Relaxed crystal structures

Ag2O (Fd-3m), relaxed in r2SCAN:
{"group": "Fd-3m", "origin": 2, "cell": {"a": 9.463}, "sites": [["Ag", "16c", 0, 0, 0], ["O", "8a", 0.125, 0.125, 0.125]]}

Ag2O (Ibam), relaxed in r2SCAN:
{"group": "Ibam", "cell": {"a": 6.641, "b": 9.551, "c": 6.255}, "sites": [["Ag", "8e", 0.25, 0.25, 0.25], ["Ag", "4c", 0, 0, 0], ["Ag", "4b", 0.5, 0, 0.25], ["O", "8j", 0.2759, 0.1057, 0]]}
